Relaxed structures from a DFT study of Bi on Ge's site in Ge (Fd-3m); at the measured lattice

They can include metastable forms, forms that only their symmetry keeps from distorting, and reference structures, such as a clean host or a free molecule. Many lattices were held, and may come from another functional. Learned potentials proposed many of the starting structures, and made any amorphous part.

A supercell with the defect (1 Bi and 215 Ge atoms, charge +1), relaxed in r2SCAN:
216
Lattice="-16.9712 0.0001 0 -0.0001 16.9732 0 0 0 -16.9735" pbc="T T T"
Ge -16.261 0.712 -16.262
Ge -10.601 0.713 -16.262
Ge -4.955 0.709 -16.264
Ge -13.433 3.532 -16.264
Ge -7.788 3.527 -16.26
Ge -2.127 3.528 -16.261
Ge -16.267 6.347 -16.267
Ge -4.978 6.337 -16.257
Ge -10.605 6.36 -16.264
Ge -13.419 9.194 -16.267
Ge -7.786 9.188 -16.261
Ge -10.602 12.025 -16.262
Ge -4.968 12.02 -16.267
Ge -13.412 14.875 -16.261
Ge -7.782 14.854 -16.264
Ge -2.121 14.868 -16.267
Ge -2.261 9.053 -16.126
Ge -16.13 12.157 -16.134
Ge -12.018 2.123 -14.849
Ge -6.367 2.121 -14.849
Ge -0.707 2.122 -14.848
Ge -14.845 4.945 -14.847
Ge -9.194 4.948 -14.849
Ge -3.54 4.941 -14.848
Ge -0.692 7.736 -14.808
Ge -12.015 7.775 -14.847
Ge -6.374 7.775 -14.848
Ge -14.808 10.593 -14.811
Ge -9.193 10.609 -14.848
Ge -3.579 10.623 -14.808
Ge -12.013 13.441 -14.849
Ge -6.37 13.442 -14.847
Ge -0.722 13.479 -14.81
Ge -14.846 16.274 -14.849
Ge -9.192 16.269 -14.849
Ge -3.54 16.272 -14.847
Ge -13.432 0.71 -13.432
Ge -7.78 0.706 -13.433
Ge -2.123 0.709 -13.432
Ge -16.265 3.532 -13.433
Ge -10.608 3.534 -13.433
Ge -4.956 3.53 -13.431
Ge -2.131 6.337 -13.409
Ge -13.435 6.362 -13.434
Ge -7.784 6.358 -13.431
Ge -16.267 9.195 -13.419
Ge -10.605 9.192 -13.432
Ge -4.978 9.184 -13.409
Ge -13.411 12.028 -13.412
Ge -7.783 12.022 -13.432
Ge -2.121 12.02 -13.419
Ge -16.259 14.876 -13.412
Ge -10.605 14.855 -13.432
Ge -4.953 14.852 -13.434
Ge -14.846 2.123 -12.021
Ge -9.192 2.122 -12.022
Ge -3.538 2.121 -12.02
Ge -12.02 4.949 -12.021
Ge -6.366 4.948 -12.021
Ge -0.706 4.936 -12.008
Ge -14.845 7.775 -12.017
Ge -9.194 7.777 -12.02
Ge -3.54 7.775 -12.013
Ge -12.007 10.607 -12.009
Ge -6.379 10.61 -12.008
Ge -0.707 10.608 -12.007
Ge -14.846 13.441 -12.016
Ge -9.192 13.44 -12.021
Ge -3.54 13.442 -12.017
Ge -12.019 16.268 -12.022
Ge -6.366 16.268 -12.021
Ge -0.709 16.28 -12.009
Ge -16.262 0.713 -10.6
Ge -10.607 0.707 -10.606
Ge -4.954 0.706 -10.607
Ge -13.435 3.535 -10.607
Ge -7.781 3.533 -10.606
Ge -2.127 3.527 -10.599
Ge -16.265 6.36 -10.604
Ge -10.608 6.361 -10.607
Ge -4.956 6.358 -10.602
Ge -13.433 9.192 -10.604
Ge -7.788 9.188 -10.599
Ge -2.127 9.189 -10.601
Ge -16.262 12.025 -10.601
Ge -10.601 12.025 -10.601
Ge -4.955 12.022 -10.604
Ge -13.432 14.855 -10.605
Ge -7.78 14.852 -10.607
Ge -2.123 14.854 -10.604
Ge -12.019 2.123 -9.195
Ge -6.365 2.122 -9.194
Ge -0.706 2.122 -9.194
Ge -14.846 4.949 -9.195
Ge -9.193 4.95 -9.194
Ge -3.538 4.948 -9.193
Ge -12.018 7.777 -9.195
Ge -6.367 7.777 -9.193
Ge -0.707 7.776 -9.194
Ge -14.846 10.609 -9.194
Ge -9.193 10.609 -9.194
Ge -3.539 10.609 -9.194
Ge -12.017 13.441 -9.195
Ge -6.366 13.441 -9.195
Ge -0.706 13.441 -9.194
Ge -14.846 16.27 -9.195
Ge -9.192 16.268 -9.195
Ge -3.538 16.269 -9.195
Ge -13.434 0.707 -7.78
Ge -7.78 0.707 -7.779
Ge -2.126 0.713 -7.785
Ge -16.262 3.528 -7.786
Ge -10.607 3.534 -7.779
Ge -4.954 3.534 -7.778
Ge -13.432 6.36 -7.782
Ge -7.78 6.361 -7.778
Ge -2.124 6.36 -7.781
Ge -16.261 9.189 -7.785
Ge -10.601 9.189 -7.785
Ge -4.955 9.192 -7.781
Ge -13.432 12.023 -7.783
Ge -7.786 12.025 -7.786
Ge -2.126 12.025 -7.785
Ge -16.264 14.855 -7.783
Ge -10.607 14.853 -7.78
Ge -4.955 14.855 -7.782
Ge -14.846 2.123 -6.369
Ge -9.192 2.123 -6.367
Ge -3.538 2.123 -6.368
Ge -12.019 4.95 -6.367
Ge -6.365 4.949 -6.367
Ge -0.709 4.937 -6.379
Ge -14.846 7.777 -6.373
Ge -9.192 7.777 -6.368
Ge -3.54 7.775 -6.371
Ge -12.007 10.611 -6.379
Ge -6.378 10.607 -6.379
Ge -0.706 10.609 -6.381
Ge -14.842 13.445 -6.373
Ge -9.192 13.441 -6.369
Ge -3.538 13.441 -6.373
Ge -12.018 16.269 -6.368
Ge -6.365 16.268 -6.367
Ge -0.704 16.28 -6.379
Ge -16.264 0.711 -4.954
Ge -10.607 0.707 -4.952
Ge -4.955 0.709 -4.954
Ge -13.432 3.532 -4.954
Ge -7.78 3.535 -4.951
Ge -2.123 3.532 -4.953
Ge -16.259 6.34 -4.975
Ge -10.605 6.36 -4.954
Ge -4.953 6.362 -4.951
Ge -13.412 9.188 -4.974
Ge -7.782 9.192 -4.953
Ge -2.121 9.194 -4.967
Ge -16.265 12.022 -4.969
Ge -10.604 12.023 -4.954
Ge -4.975 12.027 -4.975
Ge -13.433 14.854 -4.953
Ge -7.782 14.855 -4.954
Ge -2.127 14.875 -4.974
Ge -0.722 7.738 -3.578
Ge -14.807 10.628 -3.578
Ge -3.577 10.593 -3.578
Ge -0.687 13.479 -3.578
Ge -12.017 2.123 -3.54
Ge -6.366 2.123 -3.539
Ge -0.706 2.122 -3.54
Ge -14.846 4.943 -3.54
Ge -9.192 4.949 -3.539
Ge -3.54 4.945 -3.541
Ge -12.013 7.777 -3.54
Ge -6.369 7.775 -3.541
Ge -9.192 10.609 -3.54
Ge -12.013 13.445 -3.543
Ge -6.371 13.441 -3.54
Ge -14.842 16.275 -3.543
Ge -9.192 16.27 -3.54
Ge -3.538 16.274 -3.54
Ge -16.13 9.062 -2.256
Ge -2.253 12.157 -2.256
Ge -13.432 0.711 -2.122
Ge -7.786 0.713 -2.124
Ge -2.126 0.712 -2.124
Ge -16.261 3.529 -2.124
Ge -10.601 3.528 -2.124
Ge -4.955 3.532 -2.121
Ge -13.411 6.34 -2.127
Ge -2.121 6.347 -2.118
Ge -7.783 6.36 -2.121
Ge -10.602 9.19 -2.124
Ge -4.968 9.195 -2.118
Ge -13.417 12.022 -2.121
Ge -7.785 12.025 -2.124
Ge -16.265 14.87 -2.121
Ge -10.604 14.855 -2.122
Ge -4.975 14.876 -2.127
Ge -14.845 2.122 -0.708
Ge -9.193 2.122 -0.708
Ge -3.539 2.122 -0.707
Ge -12.007 4.937 -0.706
Ge -6.379 4.936 -0.709
Ge -0.707 4.934 -0.707
Ge -14.808 7.738 -0.692
Ge -3.579 7.736 -0.722
Ge -9.193 7.776 -0.707
Ge -12.005 10.609 -0.708
Ge -6.38 10.608 -0.707
Bi -0.711 10.605 -0.704
Ge -9.192 13.441 -0.708
Ge -14.808 13.479 -0.727
Ge -3.577 13.479 -0.692
Ge -12.007 16.28 -0.71
Ge -6.378 16.28 -0.706
Ge -0.706 16.282 -0.708
